Relaxed structures from a DFT study of the CsCl-type NiAl(110) / 6.9 Cl atoms per nm² / CsCl-type NiAl(110) junction

They can include metastable forms and reference structures, such as a clean host or a free molecule. Learned potentials proposed many of the starting structures, and made any amorphous part.

The stack (Al49Cl4Ni49), relaxed in r2SCAN under constraints:
102
Lattice="7.0148 0 0 2.3382 8.267 0 0 0 35" pbc="T T F"
Ni 3.507 0 6.5
Al 5.846 0.827 6.5
Ni 1.169 1.653 6.5
Al 3.507 2.48 6.5
Ni 5.846 3.307 6.5
Al 1.169 4.133 6.5
Ni 3.507 4.96 6.5
Al 5.846 5.787 6.5
Ni 8.184 6.614 6.5
Al 3.507 7.44 6.5
Ni 0 0 8.525
Al 2.338 0.827 8.525
Ni 4.676 1.653 8.525
Al 7.015 2.48 8.525
Ni 2.338 3.307 8.525
Al 4.676 4.133 8.525
Ni 7.015 4.96 8.525
Al 2.338 5.787 8.525
Ni 4.676 6.614 8.525
Al 7.015 7.44 8.525
Al 5.844 0.825 10.539
Ni 1.168 1.652 10.55
Al 3.506 2.478 10.539
Ni 5.845 3.305 10.55
Al 1.168 4.132 10.539
Ni 3.507 4.959 10.548
Al 5.845 5.785 10.54
Ni 8.183 6.611 10.549
Al 3.506 7.439 10.539
Ni 5.844 8.265 10.549
Ni 4.674 1.65 12.542
Ni 2.337 3.303 12.542
Ni 7.014 4.956 12.545
Ni 4.674 6.61 12.542
Ni 9.349 8.265 12.542
Al 2.336 0.824 12.572
Al 7.013 2.477 12.572
Al 4.674 4.13 12.571
Al 2.337 5.784 12.571
Al 7.013 7.437 12.571
Ni 1.168 1.65 14.482
Ni 5.844 3.304 14.481
Ni 3.506 4.957 14.483
Ni 8.181 6.611 14.481
Ni 5.845 8.263 14.481
Al 5.842 0.824 14.666
Al 3.507 2.478 14.665
Al 1.17 4.13 14.664
Al 5.844 5.784 14.659
Al 3.504 7.437 14.656
Cl 7.446 4.311 18.022
Cl 4.8 6.711 18.079
Cl 6.629 0.577 18.167
Cl 3.138 2.059 18.167
Al 6.104 4.046 19.839
Al 3.695 5.736 19.792
Al 8.355 7.445 19.821
Ni 8.42 5.072 19.932
Al 3.61 0.84 19.967
Ni 3.773 3.331 19.97
Ni 6.071 6.676 20.01
Ni 5.93 1.653 20.061
Ni 4.856 4.966 21.776
Ni 2.506 6.585 21.8
Al 7.243 0.82 21.854
Al 4.863 2.486 21.944
Ni 7.231 3.264 21.86
Al 2.505 4.097 21.864
Al 7.191 5.747 21.897
Al 4.812 7.451 21.877
Ni 7.193 8.23 21.859
Ni 2.529 1.662 21.969
Ni 1.368 0.013 23.904
Al 3.711 0.826 23.916
Ni 6.047 1.651 23.921
Al 1.35 2.496 23.925
Ni 3.693 3.321 23.915
Al 6.042 4.142 23.882
Ni 8.391 4.976 23.899
Al 3.71 5.793 23.875
Ni 6.052 6.629 23.897
Al 8.391 7.443 23.888
Ni 4.879 0.014 25.923
Al 7.217 0.841 25.923
Ni 2.541 1.667 25.923
Al 4.879 2.494 25.923
Ni 7.217 3.321 25.923
Al 2.541 4.147 25.923
Ni 4.879 4.974 25.923
Al 7.217 5.801 25.923
Ni 2.541 6.628 25.923
Al 4.879 7.454 25.923
Ni 1.371 0.014 27.948
Al 3.71 0.841 27.948
Ni 6.048 1.667 27.948
Al 1.371 2.494 27.948
Ni 3.71 3.321 27.948
Al 6.048 4.147 27.948
Ni 8.386 4.974 27.948
Al 3.71 5.801 27.948
Ni 6.048 6.628 27.948
Al 8.386 7.454 27.948

The stack (Al49Cl4Ni49), relaxed in r2SCAN under constraints:
102
Lattice="7.0148 0 0 2.3382 8.267 0 0 0 35" pbc="T T F"
Ni 3.507 0 6.5
Al 5.846 0.827 6.5
Ni 1.169 1.653 6.5
Al 3.507 2.48 6.5
Ni 5.846 3.307 6.5
Al 1.169 4.133 6.5
Ni 3.507 4.96 6.5
Al 5.846 5.787 6.5
Ni 8.184 6.614 6.5
Al 3.507 7.44 6.5
Ni 0 0 8.525
Al 2.338 0.827 8.525
Ni 4.676 1.653 8.525
Al 7.015 2.48 8.525
Ni 2.338 3.307 8.525
Al 4.676 4.133 8.525
Ni 7.015 4.96 8.525
Al 2.338 5.787 8.525
Ni 4.676 6.614 8.525
Al 7.015 7.44 8.525
Al 5.844 0.825 10.539
Ni 1.168 1.652 10.55
Al 3.506 2.478 10.539
Al 8.182 4.132 10.539
Ni 3.506 4.959 10.549
Al 5.844 5.785 10.539
Ni 8.182 6.612 10.548
Al 3.506 7.439 10.539
Ni 5.844 8.265 10.549
Ni 5.844 3.305 10.55
Ni 4.675 1.649 12.542
Ni 2.336 3.303 12.541
Ni 7.01 4.958 12.544
Ni 4.673 6.61 12.543
Ni 9.35 8.263 12.543
Al 2.335 0.824 12.572
Al 7.013 2.477 12.573
Al 4.674 4.13 12.572
Al 2.335 5.784 12.57
Al 7.012 7.437 12.571
Ni 1.167 1.652 14.484
Ni 5.844 3.305 14.483
Ni 3.506 4.958 14.48
Ni 8.182 6.612 14.481
Ni 5.844 8.265 14.48
Al 5.843 0.824 14.664
Al 3.506 2.479 14.661
Al 1.169 4.134 14.656
Al 5.844 5.788 14.667
Al 3.505 7.438 14.663
Cl 6.155 5.026 18.007
Cl 3.509 7.44 18.068
Cl 5.343 1.297 18.159
Cl 1.861 2.778 18.151
Al 4.813 4.772 19.825
Al 2.404 6.459 19.779
Al 7.065 8.167 19.81
Ni 7.128 5.794 19.917
Al 2.319 1.563 19.955
Ni 4.64 2.378 20.049
Ni 2.483 4.054 19.957
Ni 4.781 7.4 19.998
Ni 3.565 0.687 21.847
Al 5.952 1.544 21.842
Ni 5.939 3.988 21.847
Ni 3.565 5.69 21.764
Ni 8.23 7.309 21.787
Al 3.571 3.21 21.932
Al 8.229 4.821 21.85
Al 5.901 6.471 21.884
Al 3.521 8.175 21.864
Ni 1.238 2.386 21.955
Ni 7.092 0.737 23.891
Al 2.42 1.55 23.903
Ni 4.756 2.375 23.909
Al 7.074 3.221 23.912
Ni 2.402 4.045 23.902
Al 4.751 4.866 23.869
Ni 7.1 5.7 23.885
Al 2.419 6.517 23.862
Ni 4.761 7.353 23.884
Al 7.1 8.167 23.875
Ni 3.588 0.738 25.91
Al 5.926 1.565 25.91
Ni 1.25 2.392 25.91
Al 3.588 3.218 25.91
Ni 5.926 4.045 25.91
Al 8.264 4.872 25.91
Ni 3.588 5.698 25.91
Al 5.926 6.525 25.91
Ni 8.264 7.352 25.91
Al 3.588 8.178 25.91
Ni 7.095 0.738 27.935
Al 2.419 1.565 27.935
Ni 4.757 2.392 27.935
Al 7.095 3.218 27.935
Ni 2.419 4.045 27.935
Al 4.757 4.872 27.935
Ni 7.095 5.698 27.935
Al 2.419 6.525 27.935
Ni 4.757 7.352 27.935
Al 7.095 8.178 27.935

The stack (Al49Cl4Ni49), relaxed in r2SCAN under constraints:
102
Lattice="7.0148 0 0 2.3382 8.267 0 0 0 35" pbc="T T F"
Ni 3.507 0 6.5
Al 5.846 0.827 6.5
Ni 1.169 1.653 6.5
Al 3.507 2.48 6.5
Ni 5.846 3.307 6.5
Al 1.169 4.133 6.5
Ni 3.507 4.96 6.5
Al 5.846 5.787 6.5
Ni 8.184 6.614 6.5
Al 3.507 7.44 6.5
Ni 0 0 8.525
Al 2.338 0.827 8.525
Ni 4.676 1.653 8.525
Al 7.015 2.48 8.525
Ni 2.338 3.307 8.525
Al 4.676 4.133 8.525
Ni 7.015 4.96 8.525
Al 2.338 5.787 8.525
Ni 4.676 6.614 8.525
Al 7.015 7.44 8.525
Al 5.845 0.826 10.541
Al 3.507 2.479 10.541
Al 8.183 4.133 10.541
Al 5.845 5.786 10.541
Ni 8.183 6.613 10.55
Al 3.507 7.439 10.541
Ni 1.168 1.653 10.552
Ni 5.845 3.306 10.552
Ni 3.507 4.959 10.551
Ni 5.845 8.266 10.551
Ni 4.675 1.652 12.546
Ni 2.336 3.306 12.546
Ni 7.012 4.96 12.548
Ni 4.676 6.611 12.548
Ni 2.338 8.264 12.547
Al 2.337 0.826 12.575
Al 7.013 2.479 12.576
Al 4.675 4.132 12.576
Al 2.337 5.786 12.574
Al 7.014 7.439 12.575
Ni 1.168 1.652 14.488
Ni 5.844 3.306 14.488
Ni 3.506 4.959 14.486
Ni 8.183 6.612 14.488
Ni 5.844 8.266 14.486
Al 5.844 0.824 14.666
Al 3.506 2.479 14.667
Al 1.169 4.133 14.666
Al 5.845 5.787 14.677
Al 3.506 7.438 14.671
Cl 5.867 5.476 18.165
Cl 3.218 7.882 18.224
Cl 5.039 1.74 18.31
Cl 1.568 3.224 18.313
Al 2.117 6.906 19.936
Al 4.439 0.346 19.966
Al 4.526 5.215 19.981
Al 2.028 2.008 20.113
Ni 2.193 4.5 20.118
Ni 6.84 6.238 20.078
Ni 4.351 2.822 20.208
Ni 4.491 7.844 20.158
Ni 3.276 6.133 21.922
Ni 7.941 7.753 21.946
Al 0.894 0.352 22.026
Ni 3.274 1.13 22.004
Al 5.663 1.988 22.004
Ni 5.651 4.432 22.006
Al 7.941 5.266 22.012
Al 5.612 6.915 22.045
Ni 0.95 2.83 22.118
Al 3.284 3.654 22.092
Al 4.474 0.346 24.037
Al 4.464 5.312 24.031
Ni 6.813 6.147 24.049
Al 2.132 6.963 24.024
Ni 4.474 7.799 24.047
Ni 6.805 1.183 24.055
Al 2.133 1.996 24.066
Ni 4.469 2.822 24.072
Al 6.787 3.667 24.075
Ni 2.115 4.491 24.065
Al 0.963 0.358 26.075
Ni 3.301 1.185 26.075
Al 5.64 2.012 26.075
Ni 0.963 2.838 26.075
Al 3.301 3.665 26.075
Ni 5.64 4.492 26.075
Al 7.978 5.318 26.075
Ni 3.301 6.145 26.075
Al 5.64 6.972 26.075
Ni 7.978 7.798 26.075
Al 4.47 0.358 28.1
Ni 6.809 1.185 28.1
Al 2.132 2.012 28.1
Ni 4.47 2.838 28.1
Al 6.809 3.665 28.1
Ni 2.132 4.492 28.1
Al 4.47 5.318 28.1
Ni 6.809 6.145 28.1
Al 2.132 6.972 28.1
Ni 4.47 7.798 28.1

The stack (Al49Cl4Ni49), relaxed in r2SCAN under constraints:
102
Lattice="7.0148 0 0 2.3382 8.267 0 0 0 35" pbc="T T F"
Ni 3.507 0 6.5
Al 5.846 0.827 6.5
Ni 1.169 1.653 6.5
Al 3.507 2.48 6.5
Ni 5.846 3.307 6.5
Al 1.169 4.133 6.5
Ni 3.507 4.96 6.5
Al 5.846 5.787 6.5
Ni 8.184 6.614 6.5
Al 3.507 7.44 6.5
Ni 0 0 8.525
Al 2.338 0.827 8.525
Ni 4.676 1.653 8.525
Al 7.015 2.48 8.525
Ni 2.338 3.307 8.525
Al 4.676 4.133 8.525
Ni 7.015 4.96 8.525
Al 2.338 5.787 8.525
Ni 4.676 6.614 8.525
Al 7.015 7.44 8.525
Ni 1.165 1.651 10.544
Al 3.508 2.464 10.531
Ni 5.844 3.289 10.527
Al 8.162 4.135 10.523
Ni 3.491 4.96 10.534
Ni 8.189 6.615 10.55
Ni 3.511 0.001 10.551
Al 5.85 0.814 10.56
Al 5.84 5.78 10.566
Al 3.508 7.431 10.573
Ni 2.325 3.299 12.479
Al 4.66 4.122 12.505
Al 2.271 0.821 12.57
Ni 4.65 1.6 12.588
Al 7.039 2.457 12.594
Ni 7.027 4.9 12.588
Al 2.303 5.734 12.584
Al 6.989 7.383 12.551
Ni 9.318 8.222 12.646
Ni 4.653 6.601 12.67
Ni 3.528 0.045 14.436
Ni 5.727 3.289 14.389
Al 3.404 2.476 14.481
Ni 3.571 4.969 14.478
Ni 8.218 6.706 14.516
Al 5.814 0.813 14.623
Al 5.904 5.683 14.611
Al 3.494 7.375 14.654
Cl 6.412 2.204 16.282
Cl 2.941 3.69 16.281
Cl 2.261 0.075 16.369
Cl 7.243 5.943 16.426
Al 5.364 0.355 19.782
Al 3.026 2.009 19.783
Al 7.701 3.659 19.778
Al 5.358 5.314 19.781
Al 3.023 6.967 19.78
Ni 5.363 2.835 19.948
Ni 3.022 4.488 19.945
Ni 7.7 6.139 19.939
Ni 5.362 7.796 19.946
Ni 0.688 1.18 19.95
Al 1.857 0.356 21.862
Ni 4.196 1.183 21.895
Al 6.533 2.009 21.862
Ni 1.857 2.837 21.892
Al 4.194 3.664 21.861
Ni 6.533 4.49 21.891
Al 1.855 5.317 21.858
Ni 4.194 6.144 21.895
Al 6.534 6.969 21.857
Ni 8.872 7.796 21.894
Al 5.364 0.355 23.895
Ni 0.688 1.183 23.886
Al 3.025 2.009 23.895
Ni 5.364 2.836 23.886
Al 7.702 3.663 23.894
Ni 3.025 4.489 23.885
Al 5.364 5.315 23.894
Ni 7.702 6.143 23.884
Al 3.025 6.969 23.896
Ni 5.364 7.795 23.885
Al 1.856 0.354 25.908
Ni 4.194 1.181 25.908
Al 6.532 2.008 25.908
Ni 1.856 2.835 25.908
Al 4.194 3.661 25.908
Ni 6.532 4.488 25.908
Al 1.856 5.315 25.908
Ni 4.194 6.141 25.908
Al 6.532 6.968 25.908
Ni 8.871 7.795 25.908
Al 5.363 0.354 27.933
Ni 0.687 1.181 27.933
Al 3.025 2.008 27.933
Ni 5.363 2.835 27.933
Al 7.702 3.661 27.933
Ni 3.025 4.488 27.933
Al 5.363 5.315 27.933
Ni 7.702 6.141 27.933
Al 3.025 6.968 27.933
Ni 5.363 7.795 27.933

The stack (Al50Cl4Ni50), relaxed in r2SCAN under constraints:
104
Lattice="7.0148 0 0 2.3382 8.267 0 0 0 35" pbc="T T F"
Ni 3.507 0 6.5
Al 5.846 0.827 6.5
Ni 1.169 1.653 6.5
Al 3.507 2.48 6.5
Ni 5.846 3.307 6.5
Al 1.169 4.133 6.5
Ni 3.507 4.96 6.5
Al 5.846 5.787 6.5
Ni 8.184 6.614 6.5
Al 3.507 7.44 6.5
Ni 0 0 8.525
Al 2.338 0.827 8.525
Ni 4.676 1.653 8.525
Al 7.015 2.48 8.525
Ni 2.338 3.307 8.525
Al 4.676 4.133 8.525
Ni 7.015 4.96 8.525
Al 2.338 5.787 8.525
Ni 4.676 6.614 8.525
Al 7.015 7.44 8.525
Al 5.841 0.827 10.542
Ni 1.178 1.639 10.55
Al 3.508 2.475 10.547
Ni 5.843 3.31 10.521
Al 8.18 4.13 10.55
Ni 3.495 4.948 10.527
Al 5.839 5.79 10.544
Ni 8.189 6.607 10.549
Ni 3.502 0.003 10.557
Al 3.521 7.426 10.551
Al 7 2.489 12.524
Al 4.683 4.14 12.54
Al 7.01 7.436 12.547
Ni 2.361 8.265 12.531
Al 2.331 0.825 12.617
Ni 4.66 1.66 12.588
Ni 2.349 3.293 12.572
Ni 6.986 4.96 12.57
Al 2.361 5.778 12.566
Ni 4.699 6.607 12.611
Ni 8.162 6.609 14.435
Al 5.864 0.776 14.529
Ni 1.052 1.748 14.524
Ni 5.851 3.295 14.526
Ni 3.574 4.93 14.503
Ni 5.882 8.216 14.502
Al 3.528 2.501 14.638
Al 1.195 4.176 14.562
Al 3.486 7.43 14.658
Al 5.86 5.739 14.797
Al 6.79 2.601 16.598
Cl 3.417 1.235 16.709
Ni 4.959 4.159 16.728
Cl 2.542 4.517 17.187
Cl 3.379 7.61 17.208
Cl 7.307 6.87 17.727
Al 6.104 5.176 18.848
Al 6.309 0.143 18.943
Al 3.971 1.864 18.9
Ni 6.279 2.648 18.872
Ni 1.486 1.119 19.016
Al 1.521 3.494 18.969
Ni 3.962 4.253 19.024
Ni 3.966 6.801 19.15
Al 2.735 0.111 20.805
Al 2.751 5.234 20.85
Ni 5.095 0.987 20.891
Ni 2.763 2.663 20.864
Ni 7.377 4.374 20.878
Al 7.417 1.88 20.965
Al 5.089 3.476 20.954
Ni 5.139 5.915 21.008
Al 7.41 6.796 20.972
Ni 2.656 7.703 21.008
Ni 1.588 1.014 22.923
Al 3.905 1.848 22.928
Al 1.588 3.505 22.919
Ni 3.914 4.342 22.946
Ni 8.619 5.971 22.95
Al 3.916 6.813 22.947
Ni 6.224 7.649 22.944
Al 6.236 0.207 22.983
Ni 6.255 2.679 22.955
Al 6.269 5.149 22.981
Al 2.746 0.197 24.969
Ni 5.085 1.023 24.969
Al 7.423 1.85 24.969
Ni 2.746 2.677 24.969
Al 5.085 3.503 24.969
Ni 7.423 4.33 24.969
Al 2.746 5.157 24.969
Ni 5.085 5.984 24.969
Al 7.423 6.81 24.969
Ni 2.746 7.637 24.969
Al 6.254 0.197 26.994
Ni 1.577 1.023 26.994
Al 3.916 1.85 26.994
Ni 6.254 2.677 26.994
Al 1.577 3.503 26.994
Ni 3.915 4.33 26.994
Al 6.254 5.157 26.994
Ni 8.592 5.984 26.994
Al 3.916 6.81 26.994
Ni 6.254 7.637 26.994

The stack (Al49Cl4Ni49), relaxed in r2SCAN under constraints:
102
Lattice="7.0148 0 0 2.3382 8.267 0 0 0 35" pbc="T T F"
Ni 3.507 0 6.5
Al 5.846 0.827 6.5
Ni 1.169 1.653 6.5
Al 3.507 2.48 6.5
Ni 5.846 3.307 6.5
Al 1.169 4.133 6.5
Ni 3.507 4.96 6.5
Al 5.846 5.787 6.5
Ni 8.184 6.614 6.5
Al 3.507 7.44 6.5
Ni 0 0 8.525
Al 2.338 0.827 8.525
Ni 4.676 1.653 8.525
Al 7.015 2.48 8.525
Ni 2.338 3.307 8.525
Al 4.676 4.133 8.525
Ni 7.015 4.96 8.525
Al 2.338 5.787 8.525
Ni 4.676 6.614 8.525
Al 7.015 7.44 8.525
Al 5.847 0.83 10.539
Ni 1.171 1.656 10.55
Al 3.509 2.482 10.539
Ni 5.848 3.31 10.548
Al 1.171 4.136 10.538
Ni 3.509 4.962 10.547
Al 5.847 5.79 10.54
Ni 8.185 6.617 10.548
Al 3.509 7.443 10.539
Ni 3.508 0.003 10.551
Ni 0.002 0.006 12.538
Ni 4.679 1.659 12.541
Ni 2.341 3.313 12.541
Ni 7.019 4.964 12.541
Ni 4.679 6.619 12.542
Al 2.341 0.831 12.578
Al 7.018 2.484 12.574
Al 4.68 4.138 12.572
Al 2.34 5.792 12.571
Al 7.016 7.446 12.576
Ni 3.507 0.002 14.498
Ni 1.169 1.657 14.492
Ni 5.848 3.307 14.486
Ni 3.507 4.964 14.483
Ni 8.184 6.615 14.486
Al 5.847 0.828 14.652
Al 3.508 2.485 14.653
Al 1.171 4.136 14.66
Al 5.845 5.786 14.65
Al 3.503 7.441 14.653
Cl 5.772 7.78 17.925
Cl 4.614 3.674 18.073
Cl 0.784 1.838 18.208
Cl 8.26 5.342 18.207
Al 6.777 0.632 19.797
Al 4.481 7.251 19.78
Al 4.376 2.359 19.875
Al 6.86 5.568 19.923
Ni 6.818 8.219 19.946
Ni 2.153 1.435 20.026
Ni 4.525 4.867 20.002
Ni 2.181 6.48 19.965
Ni 5.633 1.483 21.81
Al 0.962 2.366 21.847
Ni 5.647 6.434 21.808
Ni 3.266 8.108 21.801
Al 3.281 0.662 21.919
Ni 3.282 3.174 21.856
Al 5.681 3.945 21.86
Al 3.303 5.618 21.895
Al 7.969 7.28 21.878
Ni 8.007 4.82 21.952
Al 6.834 0.701 23.873
Ni 2.155 1.533 23.913
Al 4.49 2.349 23.876
Ni 6.835 3.179 23.896
Al 2.166 3.998 23.916
Ni 4.501 4.823 23.901
Al 6.819 5.664 23.898
Ni 2.153 6.493 23.895
Al 4.488 7.307 23.876
Ni 6.839 8.148 23.894
Al 3.329 0.707 25.915
Ni 5.667 1.534 25.915
Al 0.991 2.36 25.915
Ni 3.329 3.187 25.915
Al 5.667 4.014 25.915
Ni 8.006 4.84 25.915
Al 3.329 5.667 25.915
Ni 5.667 6.494 25.915
Al 8.006 7.32 25.915
Ni 3.329 8.147 25.915
Al 6.836 0.707 27.94
Ni 2.16 1.534 27.94
Al 4.498 2.36 27.94
Ni 6.836 3.187 27.94
Al 2.16 4.014 27.94
Ni 4.498 4.84 27.94
Al 6.836 5.667 27.94
Ni 2.16 6.494 27.94
Al 4.498 7.32 27.94
Ni 6.836 8.147 27.94

The stack (Al50Cl4Ni50), relaxed in r2SCAN under constraints:
104
Lattice="7.0148 0 0 2.3382 8.267 0 0 0 35" pbc="T T F"
Ni 3.507 0 6.5
Al 5.846 0.827 6.5
Ni 1.169 1.653 6.5
Al 3.507 2.48 6.5
Ni 5.846 3.307 6.5
Al 1.169 4.133 6.5
Ni 3.507 4.96 6.5
Al 5.846 5.787 6.5
Ni 8.184 6.614 6.5
Al 3.507 7.44 6.5
Ni 0 0 8.525
Al 2.338 0.827 8.525
Ni 4.676 1.653 8.525
Al 7.015 2.48 8.525
Ni 2.338 3.307 8.525
Al 4.676 4.133 8.525
Ni 7.015 4.96 8.525
Al 2.338 5.787 8.525
Ni 4.676 6.614 8.525
Al 7.015 7.44 8.525
Ni 3.506 0.009 10.545
Al 5.847 0.822 10.545
Ni 5.85 3.3 10.542
Ni 3.5 4.965 10.534
Al 5.847 5.784 10.541
Ni 8.182 6.597 10.526
Al 3.508 7.439 10.542
Ni 1.168 1.649 10.556
Al 3.496 2.486 10.558
Al 1.174 4.123 10.562
Al 4.658 4.138 12.535
Al 7.025 7.435 12.529
Ni 0.016 0.004 12.559
Al 2.323 0.819 12.584
Ni 4.675 1.663 12.561
Al 7.021 2.474 12.588
Ni 7.008 4.932 12.576
Al 2.346 5.793 12.566
Ni 4.68 6.606 12.554
Ni 2.329 3.314 12.661
Ni 5.807 3.356 14.446
Ni 3.519 4.996 14.501
Ni 8.194 6.629 14.471
Ni 5.872 8.244 14.472
Al 5.835 0.772 14.579
Ni 1.149 1.63 14.571
Al 3.494 2.377 14.606
Al 5.891 5.856 14.589
Al 8.179 4.216 14.701
Al 3.516 7.438 14.658
Cl 4.342 3.622 16.374
Cl 0.99 2.866 16.582
Cl 3.663 0.099 17.87
Cl 2.649 7.609 18.079
Al 1.159 0.588 19.846
Al 3.475 3.794 19.794
Al 5.827 7.016 19.751
Ni 3.504 1.335 19.882
Al 5.833 2.193 19.873
Al 8.115 5.376 19.864
Ni 1.119 2.988 19.98
Ni 5.812 4.603 19.981
Ni 3.472 6.237 19.952
Ni 8.199 7.876 20.006
Ni 4.662 7.919 21.791
Al 4.646 0.491 21.864
Ni 6.993 1.302 21.892
Al 2.33 2.146 21.868
Ni 4.638 2.962 21.893
Al 6.981 3.797 21.923
Ni 2.311 4.626 21.899
Al 4.645 5.439 21.886
Ni 6.999 6.3 21.876
Al 2.334 7.094 21.917
Al 1.157 0.48 23.894
Ni 3.485 1.317 23.896
Al 5.821 2.144 23.907
Ni 1.147 2.957 23.907
Al 3.484 3.794 23.911
Ni 5.824 4.636 23.926
Al 8.159 5.449 23.911
Ni 3.492 6.268 23.918
Al 5.818 7.11 23.89
Ni 8.157 7.933 23.91
Al 4.654 0.487 25.927
Ni 6.992 1.313 25.927
Al 2.316 2.14 25.927
Ni 4.654 2.967 25.927
Al 6.992 3.794 25.927
Ni 2.316 4.62 25.927
Al 4.654 5.447 25.927
Ni 6.992 6.274 25.927
Al 2.316 7.1 25.927
Ni 4.654 7.927 25.927
Al 1.146 0.487 27.952
Ni 3.485 1.313 27.952
Al 5.823 2.14 27.952
Ni 1.146 2.967 27.952
Al 3.485 3.794 27.952
Ni 5.823 4.62 27.952
Al 8.161 5.447 27.952
Ni 3.485 6.274 27.952
Al 5.823 7.1 27.952
Ni 8.161 7.927 27.952

The stack (Al49Cl4Ni49), relaxed in r2SCAN under constraints:
102
Lattice="7.0148 0 0 2.3382 8.267 0 0 0 35" pbc="T T F"
Ni 3.507 0 6.5
Al 5.846 0.827 6.5
Ni 1.169 1.653 6.5
Al 3.507 2.48 6.5
Ni 5.846 3.307 6.5
Al 1.169 4.133 6.5
Ni 3.507 4.96 6.5
Al 5.846 5.787 6.5
Ni 8.184 6.614 6.5
Al 3.507 7.44 6.5
Ni 0 0 8.525
Al 2.338 0.827 8.525
Ni 4.676 1.653 8.525
Al 7.015 2.48 8.525
Ni 2.338 3.307 8.525
Al 4.676 4.133 8.525
Ni 7.015 4.96 8.525
Al 2.338 5.787 8.525
Ni 4.676 6.614 8.525
Al 7.015 7.44 8.525
Ni 1.172 1.653 10.549
Al 3.515 2.474 10.547
Ni 5.845 3.3 10.538
Al 8.183 4.138 10.536
Ni 3.502 4.958 10.538
Al 5.848 5.786 10.541
Ni 5.843 8.264 10.548
Al 5.845 0.827 10.551
Ni 8.187 6.616 10.55
Al 3.503 7.445 10.552
Ni 2.342 3.317 12.534
Al 4.672 4.139 12.546
Ni 4.695 6.634 12.547
Ni 7.01 0.016 12.59
Al 2.359 0.834 12.58
Ni 4.699 1.65 12.597
Al 7.033 2.503 12.553
Ni 7.025 4.977 12.559
Al 2.343 5.801 12.578
Al 7.027 7.453 12.572
Ni 3.513 0 14.522
Ni 1.191 1.681 14.474
Ni 5.85 3.327 14.462
Ni 3.513 4.975 14.477
Ni 8.19 6.594 14.515
Al 3.503 2.531 14.646
Al 5.81 5.74 14.584
Al 3.544 7.454 14.632
Al 5.93 0.929 14.679
Al 1.181 4.13 14.662
Cl 7.37 7.925 16.43
Cl 7.353 4.495 17.979
Cl 3.538 2.698 18.129
Cl 3.982 6.279 18.05
Al 2.516 1.474 19.724
Al 7.11 3.108 19.737
Al 7.293 8.084 19.727
Al 2.583 6.489 19.789
Ni 0.218 0.724 19.939
Ni 4.947 2.161 19.887
Ni 7.304 5.704 19.869
Ni 4.926 7.346 19.863
Ni 3.692 0.66 21.733
Al 3.75 3.179 21.722
Al 1.439 4.763 21.729
Al 6.04 1.488 21.842
Ni 1.394 2.332 21.764
Ni 6.07 3.989 21.755
Ni 3.749 5.64 21.834
Al 6.07 6.437 21.776
Ni 8.429 7.229 21.79
Al 3.735 8.095 21.814
Ni 0.244 0.689 23.799
Al 2.583 1.508 23.79
Ni 4.91 2.343 23.822
Al 7.249 3.164 23.79
Ni 2.583 3.979 23.779
Al 4.929 4.806 23.804
Ni 7.266 5.628 23.795
Al 2.581 6.461 23.815
Ni 4.926 7.295 23.803
Al 7.248 8.114 23.792
Ni 3.752 0.681 25.82
Al 6.091 1.508 25.82
Ni 1.414 2.334 25.82
Al 3.752 3.161 25.82
Ni 6.091 3.988 25.82
Al 1.414 4.814 25.82
Ni 3.752 5.641 25.82
Al 6.091 6.468 25.82
Ni 8.429 7.295 25.82
Al 3.752 8.121 25.82
Ni 0.245 0.681 27.845
Al 2.583 1.508 27.845
Ni 4.922 2.334 27.845
Al 7.26 3.161 27.845
Ni 2.583 3.988 27.845
Al 4.922 4.814 27.845
Ni 7.26 5.641 27.845
Al 2.583 6.468 27.845
Ni 4.922 7.295 27.845
Al 7.26 8.121 27.845
